Relaxed structures from a DFT study of an adlayer of acac on Rh(211)

They can include metastable forms and reference structures, such as a clean host or a free molecule. Learned potentials proposed many of the starting structures, and made any amorphous part.

A slab (C30H42O12Rh120), relaxed in rev-vdW-DF2 with the first 60 atoms held:
204
Lattice="13.4753 0 0 -2.6951 13.2031 0 0 0 27.5" pbc="T T F"
Rh 6.738 0 6
Rh -0.27 1.32 6
Rh 6.199 2.641 6
Rh -0.808 3.961 6
Rh 5.66 5.281 6
Rh -1.347 6.601 6
Rh 5.121 7.922 6
Rh -1.887 9.242 6
Rh 4.582 10.562 6
Rh -2.426 11.883 6
Rh 2.156 0.44 6.778
Rh 8.624 1.76 6.778
Rh 1.617 3.081 6.778
Rh 8.085 4.401 6.778
Rh 1.078 5.721 6.778
Rh 7.546 7.042 6.778
Rh 0.539 8.362 6.778
Rh 7.007 9.682 6.778
Rh 0 11.002 6.778
Rh 6.468 12.323 6.778
Rh 11.05 0.88 7.556
Rh 4.043 2.2 7.556
Rh 10.511 3.521 7.556
Rh 3.504 4.841 7.556
Rh 9.972 6.161 7.556
Rh 2.965 7.482 7.556
Rh 9.433 8.802 7.556
Rh 2.426 10.122 7.556
Rh 8.894 11.443 7.556
Rh 1.887 12.763 7.556
Rh 0 0 8.334
Rh 6.468 1.32 8.334
Rh -0.539 2.641 8.334
Rh 5.929 3.961 8.334
Rh -1.078 5.281 8.334
Rh 5.39 6.601 8.334
Rh -1.617 7.922 8.334
Rh 4.851 9.242 8.334
Rh -2.156 10.562 8.334
Rh 4.312 11.883 8.334
Rh 8.894 0.44 9.112
Rh 1.887 1.76 9.112
Rh 8.355 3.081 9.112
Rh 1.347 4.401 9.112
Rh 7.816 5.721 9.112
Rh 0.808 7.042 9.112
Rh 7.277 8.362 9.112
Rh 0.27 9.682 9.112
Rh 6.738 11.002 9.112
Rh -0.269 12.323 9.112
Rh 4.312 0.88 9.89
Rh 10.78 2.2 9.89
Rh 3.773 3.521 9.89
Rh 10.241 4.841 9.89
Rh 3.234 6.161 9.89
Rh 9.702 7.482 9.89
Rh 2.695 8.802 9.89
Rh 9.163 10.122 9.89
Rh 2.156 11.443 9.89
Rh 8.624 12.763 9.89
Rh 13.187 1.313 10.648
Rh 5.649 5.272 10.641
Rh 12.111 6.589 10.645
Rh 5.111 7.913 10.629
Rh 4.567 10.559 10.634
Rh 4.021 13.199 10.642
Rh 6.173 2.638 10.655
Rh 12.647 3.949 10.656
Rh 11.567 9.236 10.66
Rh 11.018 11.875 10.664
Rh 2.138 0.443 11.4
Rh 8.595 1.748 11.395
Rh 8.061 4.398 11.417
Rh 1.056 5.71 11.388
Rh 7.532 7.03 11.403
Rh 0.513 8.325 11.436
Rh 7 9.67 11.395
Rh -0.024 11.006 11.391
Rh 6.456 12.304 11.394
Rh 1.594 3.076 11.454
Rh 11.058 0.861 12.204
Rh 10.522 3.482 12.221
Rh 3.499 4.865 12.216
Rh 9.977 6.137 12.192
Rh 2.973 7.488 12.166
Rh 9.451 8.771 12.235
Rh 2.432 10.148 12.168
Rh 1.887 12.782 12.222
Rh 4.031 2.228 12.263
Rh 8.909 11.418 12.272
Rh 6.458 1.314 13.022
Rh 12.926 2.629 13.028
Rh 5.937 3.954 13.02
Rh 12.396 5.273 13.009
Rh 5.394 6.595 12.97
Rh -1.606 7.91 13.022
Rh 4.865 9.233 12.979
Rh -2.12 10.562 13.01
Rh 4.322 11.883 13.002
Rh 10.775 13.198 13.007
Rh 8.842 0.418 13.661
Rh 1.857 1.765 13.746
Rh 8.328 3.033 13.67
Rh 1.319 4.386 13.674
Rh 7.773 5.74 13.725
Rh 0.79 7.052 13.724
Rh 7.294 8.364 13.672
Rh 0.269 9.684 13.681
Rh 6.705 10.951 13.682
Rh -0.251 12.31 13.671
Rh 2.677 8.83 14.389
Rh 2.181 11.435 14.443
Rh 4.328 0.91 14.494
Rh 10.746 2.14 14.472
Rh 3.741 3.583 14.497
Rh 10.138 4.772 14.463
Rh 3.379 6.268 14.452
Rh 9.738 7.413 14.474
Rh 8.441 12.725 14.548
Rh 9.09 10.068 14.589
O 10.895 10.796 15.434
H 4.66 9.954 15.536
O 1.289 6.001 15.577
O 1.851 1.123 15.706
O 7.254 5.676 15.777
H 8.3 1.342 15.915
C 3.919 9.269 16.017
H 0.004 10.499 16.149
O 4.358 6.918 16.244
H 0.991 3.654 16.407
C 9.256 4.504 16.406
O 10.129 6.811 16.392
O 4.585 0.793 16.549
O 10.906 1.675 16.475
H -0.263 2.427 16.541
O 3.483 4.184 16.549
C 7.849 4.829 16.497
H -1 5.309 16.515
C 10.337 5.505 16.469
O 8.622 9.37 16.512
O 2.508 11.13 16.48
C 7.533 12.524 16.519
C 11.199 0.385 16.623
C 4.63 8.087 16.584
C -2.081 10.483 16.581
H -0.642 12.075 16.612
H 13.356 0.172 16.656
H -0.577 7.449 16.701
H 0.882 8.432 16.734
H 6.964 0.548 16.83
C 8.045 0.726 16.797
C 1.751 1.737 16.833
C 1.279 6.358 16.832
C -0.702 10.999 16.843
C 6.087 12.617 16.827
H 9.523 3.56 16.89
H 6.661 8.504 16.891
C 3.059 10.06 16.886
H 7.9 11.554 16.866
C 0.682 2.767 16.985
H 6.451 3.31 16.987
C 11.612 5.062 17.146
C 0.413 7.533 17.174
C 12.496 0.063 17.328
H 11.608 3.979 17.317
O 5.521 11.606 17.264
C 6.997 4.118 17.509
C 5.767 8.304 17.518
C 9.421 9.264 17.51
C 3.093 4.746 17.615
C 10.735 9.749 17.572
C 3.959 0.919 17.658
H 8.364 1.311 17.68
H 9.793 12.24 17.713
C 2.071 5.73 17.785
C 2.648 1.402 17.859
H 6.24 4.819 17.879
H -0.377 10.824 17.878
H 0.531 3.065 18.032
H 11.72 5.592 18.109
H 5.962 7.401 18.111
H 5.638 9.199 18.138
H 12.623 0.758 18.174
H 7.578 3.686 18.335
H 0.302 7.674 18.258
C 2.841 9.693 18.327
H 8.48 7.583 18.431
H 2.91 8.608 18.491
H 11.283 9.573 18.497
H 4.473 3.511 18.729
C 8.851 8.574 18.725
H 1.87 10.067 18.678
H 2.544 12.801 18.742
H 1.938 6.077 18.812
C 4.802 0.599 18.873
H 5.645 1.305 18.945
H 2.377 1.671 18.881
C 3.808 4.361 18.9
H 3.635 10.183 18.917
H 8.003 9.154 19.12
H 4.396 5.216 19.272
H 9.606 8.461 19.513
H 3.08 4.104 19.685
H 4.221 0.637 19.804

A slab (C30H42O12Rh120), relaxed in rev-vdW-DF2 with the first 60 atoms held:
204
Lattice="13.4753 0 0 -2.6951 13.2031 0 0 0 27.5" pbc="T T F"
Rh 6.738 0 6
Rh -0.27 1.32 6
Rh 6.199 2.641 6
Rh -0.808 3.961 6
Rh 5.66 5.281 6
Rh -1.347 6.601 6
Rh 5.121 7.922 6
Rh -1.887 9.242 6
Rh 4.582 10.562 6
Rh -2.426 11.883 6
Rh 2.156 0.44 6.778
Rh 8.624 1.76 6.778
Rh 1.617 3.081 6.778
Rh 8.085 4.401 6.778
Rh 1.078 5.721 6.778
Rh 7.546 7.042 6.778
Rh 0.539 8.362 6.778
Rh 7.007 9.682 6.778
Rh 0 11.002 6.778
Rh 6.468 12.323 6.778
Rh 11.05 0.88 7.556
Rh 4.043 2.2 7.556
Rh 10.511 3.521 7.556
Rh 3.504 4.841 7.556
Rh 9.972 6.161 7.556
Rh 2.965 7.482 7.556
Rh 9.433 8.802 7.556
Rh 2.426 10.122 7.556
Rh 8.894 11.443 7.556
Rh 1.887 12.763 7.556
Rh 0 0 8.334
Rh 6.468 1.32 8.334
Rh -0.539 2.641 8.334
Rh 5.929 3.961 8.334
Rh -1.078 5.281 8.334
Rh 5.39 6.601 8.334
Rh -1.617 7.922 8.334
Rh 4.851 9.242 8.334
Rh -2.156 10.562 8.334
Rh 4.312 11.883 8.334
Rh 8.894 0.44 9.112
Rh 1.887 1.76 9.112
Rh 8.355 3.081 9.112
Rh 1.347 4.401 9.112
Rh 7.816 5.721 9.112
Rh 0.808 7.042 9.112
Rh 7.277 8.362 9.112
Rh 0.27 9.682 9.112
Rh 6.738 11.002 9.112
Rh -0.269 12.323 9.112
Rh 4.312 0.88 9.89
Rh 10.78 2.2 9.89
Rh 3.773 3.521 9.89
Rh 10.241 4.841 9.89
Rh 3.234 6.161 9.89
Rh 9.702 7.482 9.89
Rh 2.695 8.802 9.89
Rh 9.163 10.122 9.89
Rh 2.156 11.443 9.89
Rh 8.624 12.763 9.89
Rh 13.185 1.318 10.641
Rh 12.114 6.592 10.647
Rh 5.106 7.916 10.647
Rh 11.567 9.234 10.647
Rh 4.568 10.559 10.644
Rh 11.029 11.88 10.643
Rh 4.025 13.199 10.644
Rh 6.184 2.638 10.655
Rh 12.653 3.957 10.654
Rh 5.639 5.269 10.656
Rh 2.131 0.444 11.404
Rh 8.608 1.752 11.406
Rh 1.601 3.07 11.421
Rh 8.064 4.396 11.409
Rh 1.064 5.718 11.409
Rh 7.516 7.035 11.421
Rh 0.516 8.336 11.419
Rh 6.99 9.69 11.431
Rh -0.019 10.995 11.385
Rh 6.454 12.318 11.408
Rh 11.039 0.886 12.194
Rh 4.038 2.193 12.211
Rh 10.519 3.52 12.218
Rh 3.504 4.847 12.244
Rh 9.967 6.151 12.194
Rh 2.967 7.476 12.238
Rh 9.443 8.793 12.224
Rh 2.437 10.109 12.202
Rh 8.895 11.432 12.247
Rh 1.891 12.766 12.2
Rh 0.01 0.001 12.983
Rh 6.487 1.307 13.004
Rh 12.93 2.636 13.009
Rh 5.925 3.947 13.025
Rh -1.077 5.283 13.011
Rh 5.373 6.588 12.995
Rh -1.613 7.916 13.013
Rh 4.872 9.229 12.991
Rh -2.138 10.554 12.973
Rh 4.313 11.889 12.984
Rh 1.855 1.719 13.739
Rh 8.329 3.038 13.671
Rh 1.324 4.408 13.662
Rh 7.764 5.735 13.73
Rh 0.804 7.078 13.746
Rh 7.315 8.386 13.686
Rh 0.256 9.679 13.678
Rh 6.707 10.996 13.748
Rh -0.281 12.296 13.664
Rh 8.88 0.41 13.816
Rh 4.332 0.869 14.417
Rh 10.755 2.208 14.445
Rh 2.096 11.427 14.415
Rh 3.68 3.48 14.515
Rh 10.135 4.813 14.49
Rh 3.221 6.178 14.524
Rh 9.723 7.439 14.464
Rh 2.767 8.836 14.507
Rh 8.647 12.809 14.458
Rh 9.192 10.097 14.582
H 4.182 10.174 15.642
O 10.728 11.147 15.576
O 5.878 11.448 15.579
O 7.157 5.572 15.728
O 1.678 1.565 15.823
O 0.677 6.715 15.758
H 5.338 7.41 15.751
H 6.295 8.912 15.909
C 6.22 12.72 15.852
H 0.114 3.566 15.967
H 6.878 0.206 16.136
H -0.189 9.246 16.118
C 2.079 2.743 16.216
C 7.642 12.796 16.333
C 9.246 4.616 16.43
O 10 6.952 16.417
O 8.54 9.501 16.443
C 3.643 9.602 16.435
O 2.071 11.358 16.449
O 4.491 0.883 16.476
O 10.606 1.977 16.47
C 10.274 5.657 16.511
C 5.73 8.144 16.473
C 7.859 0.29 16.621
C 0.983 3.684 16.636
C 7.83 4.914 16.555
H -1.062 5.669 16.647
O 3.353 6.081 16.644
H -0.32 11.444 16.631
C 11.025 0.771 16.748
H 8.138 1.348 16.719
C 3.443 3.019 16.651
H 1.287 4.733 16.667
C 0.671 7.445 16.82
H -1.371 8.111 16.784
C 11.056 11.043 16.817
H 7.968 11.866 16.814
H 9.54 3.699 16.947
C -0.358 8.517 16.941
H -1.302 12.869 16.911
C 4.257 1.926 17.139
C 2.712 10.469 17.103
H 13.102 1.095 17.153
H 3.537 3.949 17.214
C 11.555 5.298 17.218
H 6.407 7.639 17.169
C 4.603 8.794 17.221
C -1.189 11.814 17.2
H 11.644 4.212 17.339
C 9.15 9.612 17.562
H 5.09 13.047 17.635
C 12.21 0.708 17.669
H 0.658 3.383 17.651
H 6.042 4.645 17.689
C 2.766 6.421 17.73
C 7.112 4.421 17.777
C 10.346 10.315 17.782
H 7.269 3.337 17.885
C 1.564 7.15 17.856
H -0.303 9.044 17.903
H 9.71 12.894 18.028
H 11.566 5.781 18.212
H -0.973 11.738 18.275
H 12.009 1.367 18.53
H 8.511 7.833 18.533
O 4.537 8.677 18.45
C 4.747 1.945 18.563
C 2.463 10.499 18.582
H 5.676 1.369 18.661
H 7.525 4.899 18.682
C 8.475 8.918 18.718
H 1.337 7.548 18.846
H 7.414 9.205 18.772
H 10.743 10.317 18.797
H 1.628 11.183 18.788
H 4.879 2.965 18.944
H 4.55 6.016 18.868
C 3.462 5.993 19.003
H 2.272 9.498 18.98
H 3.374 10.851 19.092
H 3.98 1.454 19.187
H 3.151 4.962 19.247
H 8.968 9.139 19.672
H 3.195 6.64 19.848

A slab (C30H42O12Rh120), relaxed in rev-vdW-DF2 with the first 60 atoms held:
204
Lattice="13.4753 0 0 -2.6951 13.2031 0 0 0 27.5" pbc="T T F"
Rh 6.738 0 6
Rh -0.27 1.32 6
Rh 6.199 2.641 6
Rh -0.808 3.961 6
Rh 5.66 5.281 6
Rh -1.347 6.601 6
Rh 5.121 7.922 6
Rh -1.887 9.242 6
Rh 4.582 10.562 6
Rh -2.426 11.883 6
Rh 2.156 0.44 6.778
Rh 8.624 1.76 6.778
Rh 1.617 3.081 6.778
Rh 8.085 4.401 6.778
Rh 1.078 5.721 6.778
Rh 7.546 7.042 6.778
Rh 0.539 8.362 6.778
Rh 7.007 9.682 6.778
Rh 0 11.002 6.778
Rh 6.468 12.323 6.778
Rh 11.05 0.88 7.556
Rh 4.043 2.2 7.556
Rh 10.511 3.521 7.556
Rh 3.504 4.841 7.556
Rh 9.972 6.161 7.556
Rh 2.965 7.482 7.556
Rh 9.433 8.802 7.556
Rh 2.426 10.122 7.556
Rh 8.894 11.443 7.556
Rh 1.887 12.763 7.556
Rh 0 0 8.334
Rh 6.468 1.32 8.334
Rh -0.539 2.641 8.334
Rh 5.929 3.961 8.334
Rh -1.078 5.281 8.334
Rh 5.39 6.601 8.334
Rh -1.617 7.922 8.334
Rh 4.851 9.242 8.334
Rh -2.156 10.562 8.334
Rh 4.312 11.883 8.334
Rh 8.894 0.44 9.112
Rh 1.887 1.76 9.112
Rh 8.355 3.081 9.112
Rh 1.347 4.401 9.112
Rh 7.816 5.721 9.112
Rh 0.808 7.042 9.112
Rh 7.277 8.362 9.112
Rh 0.27 9.682 9.112
Rh 6.738 11.002 9.112
Rh -0.269 12.323 9.112
Rh 4.312 0.88 9.89
Rh 10.78 2.2 9.89
Rh 3.773 3.521 9.89
Rh 10.241 4.841 9.89
Rh 3.234 6.161 9.89
Rh 9.702 7.482 9.89
Rh 2.695 8.802 9.89
Rh 9.163 10.122 9.89
Rh 2.156 11.443 9.89
Rh 8.624 12.763 9.89
Rh 13.185 1.317 10.644
Rh 6.185 2.639 10.643
Rh 5.64 5.275 10.643
Rh 5.105 7.918 10.645
Rh 4.566 10.557 10.64
Rh 11.03 11.88 10.649
Rh 4.021 13.197 10.641
Rh 12.649 3.959 10.655
Rh 12.113 6.592 10.651
Rh 11.567 9.235 10.652
Rh 2.13 0.443 11.415
Rh 8.614 1.753 11.389
Rh 1.596 3.068 11.422
Rh 8.062 4.399 11.407
Rh 1.057 5.722 11.406
Rh 7.518 7.033 11.419
Rh 0.514 8.341 11.427
Rh 6.991 9.689 11.43
Rh -0.018 11.002 11.397
Rh 6.454 12.306 11.404
Rh 11.05 0.882 12.197
Rh 4.037 2.188 12.197
Rh 10.525 3.512 12.223
Rh 3.491 4.873 12.197
Rh 9.967 6.144 12.196
Rh 2.961 7.483 12.236
Rh 9.444 8.783 12.224
Rh 2.435 10.117 12.204
Rh 8.904 11.427 12.246
Rh 1.883 12.785 12.222
Rh 0.012 0.003 12.996
Rh 6.491 1.317 12.978
Rh 12.933 2.643 13.007
Rh 5.917 3.954 13
Rh -1.074 5.282 13.018
Rh 5.368 6.587 12.987
Rh -1.611 7.916 13.023
Rh 4.869 9.237 12.986
Rh -2.132 10.553 12.978
Rh 4.314 11.885 12.988
Rh 8.869 0.436 13.695
Rh 8.323 3.041 13.663
Rh 1.335 4.402 13.662
Rh 7.76 5.726 13.729
Rh 7.303 8.371 13.682
Rh 0.263 9.688 13.688
Rh -0.267 12.319 13.688
Rh 1.868 1.729 13.776
Rh 0.804 7.074 13.757
Rh 6.721 10.992 13.755
Rh 3.707 3.508 14.417
Rh 2.115 11.436 14.432
Rh 4.381 0.893 14.506
Rh 10.736 2.175 14.458
Rh 10.127 4.792 14.49
Rh 3.222 6.18 14.507
Rh 9.715 7.422 14.465
Rh 2.764 8.831 14.505
Rh 8.622 12.791 14.458
Rh 9.158 10.069 14.575
O 10.737 11.028 15.545
H 4.195 10.115 15.604
O 7.137 5.51 15.723
O 1.338 1.834 15.838
O 0.71 6.62 15.776
H 5.307 7.286 15.778
H 6.279 8.785 15.77
O 6.041 11.307 15.753
H 7.105 0.077 16.199
O 5.386 1.555 16.191
H -0.127 9.16 16.156
C 6.406 12.46 16.18
C 3.388 2.903 16.41
C 9.219 4.547 16.425
O 9.933 6.904 16.421
C 5.751 8.059 16.423
O 8.517 9.436 16.436
C 3.692 9.558 16.431
C 7.831 12.684 16.445
O 10.668 1.887 16.515
C 1.945 2.775 16.458
C 7.789 4.782 16.513
C 10.222 5.614 16.51
O 2.12 11.315 16.468
C 4.147 1.62 16.59
H -1.113 5.636 16.623
O 3.397 5.978 16.613
H -0.318 11.308 16.64
C 8.044 0.146 16.762
C 11.14 0.718 16.827
H 8.371 1.19 16.832
H 1.044 4.672 16.77
C 0.729 7.354 16.838
H -1.314 8.027 16.81
C 11.053 10.931 16.788
H 8.316 11.784 16.838
H -1.32 12.744 16.783
H 9.536 3.634 16.934
H 3.804 3.744 16.987
C -0.3 8.427 16.973
H 6.475 7.597 17.099
C 2.756 10.402 17.105
H 13.216 1.079 17.183
H 6.698 3.112 17.207
C 11.511 5.269 17.208
C 4.685 8.773 17.198
C -1.202 11.716 17.156
C 1.104 3.696 17.28
H 11.603 4.184 17.334
H 0.088 3.296 17.36
C 9.139 9.521 17.55
C 7.014 4.098 17.599
H 1.372 12.926 17.617
C 12.336 0.713 17.734
C 2.846 6.34 17.709
C 3.759 0.762 17.767
H 6.103 4.672 17.817
C 10.343 10.217 17.761
H 5.151 12.978 17.788
C 1.648 7.074 17.854
H -0.243 8.944 17.939
H 2.687 0.819 17.989
H 9.847 12.92 18.144
H 11.533 5.759 18.2
H -1.019 11.725 18.239
H 1.535 3.864 18.277
O 4.696 8.728 18.435
H 7.612 3.942 18.506
H 8.511 7.739 18.521
H 4.307 1.163 18.642
H 12.14 1.416 18.56
C 2.476 10.373 18.58
C 8.471 8.825 18.707
H 1.444 7.484 18.844
H 7.41 9.107 18.767
H 10.745 10.224 18.773
H 1.514 10.863 18.782
H 4.636 6.31 18.898
H 3.626 4.846 19.033
C 3.602 5.946 18.958
H 2.508 9.359 18.983
H 3.278 10.928 19.097
H 8.97 9.045 19.658
H 3.137 6.351 19.866

A slab (C30H42O12Rh120), relaxed in rev-vdW-DF2 with the first 60 atoms held:
204
Lattice="13.4753 0 0 -2.6951 13.2031 0 0 0 27.5" pbc="T T F"
Rh 6.738 0 6
Rh -0.27 1.32 6
Rh 6.199 2.641 6
Rh -0.808 3.961 6
Rh 5.66 5.281 6
Rh -1.347 6.601 6
Rh 5.121 7.922 6
Rh -1.887 9.242 6
Rh 4.582 10.562 6
Rh -2.426 11.883 6
Rh 2.156 0.44 6.778
Rh 8.624 1.76 6.778
Rh 1.617 3.081 6.778
Rh 8.085 4.401 6.778
Rh 1.078 5.721 6.778
Rh 7.546 7.042 6.778
Rh 0.539 8.362 6.778
Rh 7.007 9.682 6.778
Rh 0 11.002 6.778
Rh 6.468 12.323 6.778
Rh 11.05 0.88 7.556
Rh 4.043 2.2 7.556
Rh 10.511 3.521 7.556
Rh 3.504 4.841 7.556
Rh 9.972 6.161 7.556
Rh 2.965 7.482 7.556
Rh 9.433 8.802 7.556
Rh 2.426 10.122 7.556
Rh 8.894 11.443 7.556
Rh 1.887 12.763 7.556
Rh 0 0 8.334
Rh 6.468 1.32 8.334
Rh -0.539 2.641 8.334
Rh 5.929 3.961 8.334
Rh -1.078 5.281 8.334
Rh 5.39 6.601 8.334
Rh -1.617 7.922 8.334
Rh 4.851 9.242 8.334
Rh -2.156 10.562 8.334
Rh 4.312 11.883 8.334
Rh 8.894 0.44 9.112
Rh 1.887 1.76 9.112
Rh 8.355 3.081 9.112
Rh 1.347 4.401 9.112
Rh 7.816 5.721 9.112
Rh 0.808 7.042 9.112
Rh 7.277 8.362 9.112
Rh 0.27 9.682 9.112
Rh 6.738 11.002 9.112
Rh -0.269 12.323 9.112
Rh 4.312 0.88 9.89
Rh 10.78 2.2 9.89
Rh 3.773 3.521 9.89
Rh 10.241 4.841 9.89
Rh 3.234 6.161 9.89
Rh 9.702 7.482 9.89
Rh 2.695 8.802 9.89
Rh 9.163 10.122 9.89
Rh 2.156 11.443 9.89
Rh 8.624 12.763 9.89
Rh 6.722 0 10.642
Rh 13.196 1.313 10.641
Rh 12.654 3.958 10.63
Rh 12.112 6.602 10.642
Rh 5.11 7.915 10.641
Rh 4.569 10.56 10.63
Rh 6.176 2.637 10.659
Rh 5.638 5.272 10.656
Rh 11.567 9.239 10.659
Rh 11.028 11.874 10.656
Rh 2.137 0.418 11.428
Rh 8.602 1.739 11.433
Rh 1.607 3.081 11.394
Rh 8.061 4.397 11.397
Rh 1.065 5.707 11.415
Rh 7.527 7.02 11.428
Rh 0.517 8.34 11.433
Rh 6.997 9.682 11.394
Rh -0.024 10.998 11.397
Rh 6.455 12.308 11.415
Rh 11.024 0.893 12.209
Rh 4.041 2.204 12.229
Rh 10.512 3.528 12.196
Rh 3.511 4.851 12.23
Rh 9.958 6.16 12.197
Rh 2.939 7.494 12.209
Rh 9.431 8.806 12.229
Rh 2.427 10.129 12.196
Rh 8.901 11.452 12.229
Rh 1.873 12.762 12.197
Rh 13.465 0.007 13.006
Rh 6.453 1.332 13.02
Rh -0.509 2.654 12.985
Rh 5.891 3.952 13.021
Rh 12.395 5.277 12.961
Rh 5.38 6.608 13.006
Rh 11.844 7.933 13.02
Rh 4.881 9.256 12.985
Rh 11.281 10.553 13.021
Rh 4.31 11.878 12.961
Rh 1.863 1.761 13.655
Rh 8.338 3.081 13.654
Rh 1.346 4.406 13.686
Rh 7.253 8.362 13.655
Rh 0.253 9.683 13.654
Rh 6.736 11.008 13.686
Rh 8.814 0.458 13.84
Rh 7.765 5.695 13.774
Rh 0.728 7.059 13.84
Rh -0.32 12.296 13.775
Rh 10.901 2.262 14.419
Rh 10.264 4.834 14.416
Rh 2.815 8.864 14.42
Rh 2.179 11.435 14.416
Rh 4.288 0.848 14.477
Rh 3.181 6.229 14.476
Rh 9.679 7.45 14.477
Rh 8.572 12.831 14.476
Rh 3.785 3.561 14.575
Rh 9.176 10.163 14.575
O 0.02 6.308 15.69
O 5.412 12.91 15.69
O 7.583 5.066 15.821
O -0.504 11.665 15.821
O 7.506 10.09 15.944
C 8.96 0.633 16.028
O 2.12 3.487 15.95
C 0.873 7.234 16.028
C 7.67 6.306 16.142
C -0.417 12.905 16.142
H 0.967 1.45 16.212
H 7.431 2.146 16.176
H 5.535 6.46 16.161
H 6.358 8.052 16.206
H -0.654 8.749 16.176
H -2.552 13.062 16.157
O 5.011 3.621 16.253
O 10.395 10.223 16.256
C 10.347 0.168 16.377
C 2.26 6.767 16.378
C 3.55 0.356 16.461
O 11.426 2.27 16.467
O 10.345 4.994 16.469
C 8.942 6.958 16.461
O 3.34 8.869 16.468
O 2.259 11.595 16.469
C 1.01 0.407 16.553
C 8.397 1.9 16.645
H 9.064 2.768 16.578
C 6.403 7.011 16.553
C 0.311 8.501 16.645
H 0.979 9.369 16.577
C 10.118 6.206 16.825
C 2.031 12.807 16.825
H 2.226 5.814 16.914
H 7.619 12.417 16.914
C 11.212 1.143 17.003
H 3.441 1.309 16.99
C 3.126 7.742 17.003
H 8.834 7.912 16.99
C 2.157 3.628 17.225
C 7.538 10.231 17.219
H 0.009 3.401 17.257
H 5.392 9.985 17.253
C 4.657 3.74 17.473
C 10.037 10.341 17.475
H 0.977 0.411 17.659
H 8.215 1.696 17.719
H 12.071 6.377 17.665
H 6.372 7.021 17.658
H 0.129 8.298 17.719
H 3.986 12.986 17.656
C 5.679 0.192 17.828
H 5.7 1.285 17.772
C 11.071 6.793 17.829
H 11.1 7.886 17.764
C 0.819 3.744 17.913
H 6.751 3.92 17.922
C 6.198 10.351 17.902
H -1.346 10.529 17.929
C 3.339 3.72 17.979
C 8.717 10.321 17.977
H 0.619 4.803 18.148
H 5.986 11.414 18.108
C 11.764 0.878 18.375
C 3.679 7.476 18.375
C 5.794 3.932 18.457
H 3.955 6.419 18.486
C 11.172 10.532 18.463
H 9.344 13.024 18.489
H 12.612 1.532 18.604
H 4.527 8.131 18.603
H 10.726 6.514 18.841
H 2.646 13.104 18.839
H 0.815 3.19 18.864
H 6.196 9.821 18.867
H 5.686 4.898 18.977
H 11.058 11.492 18.992
H 10.958 1.084 19.103
H 3.227 3.825 19.06
H 2.874 7.68 19.103
H 8.602 10.426 19.058
H 5.781 3.148 19.229
H 11.162 9.74 19.228
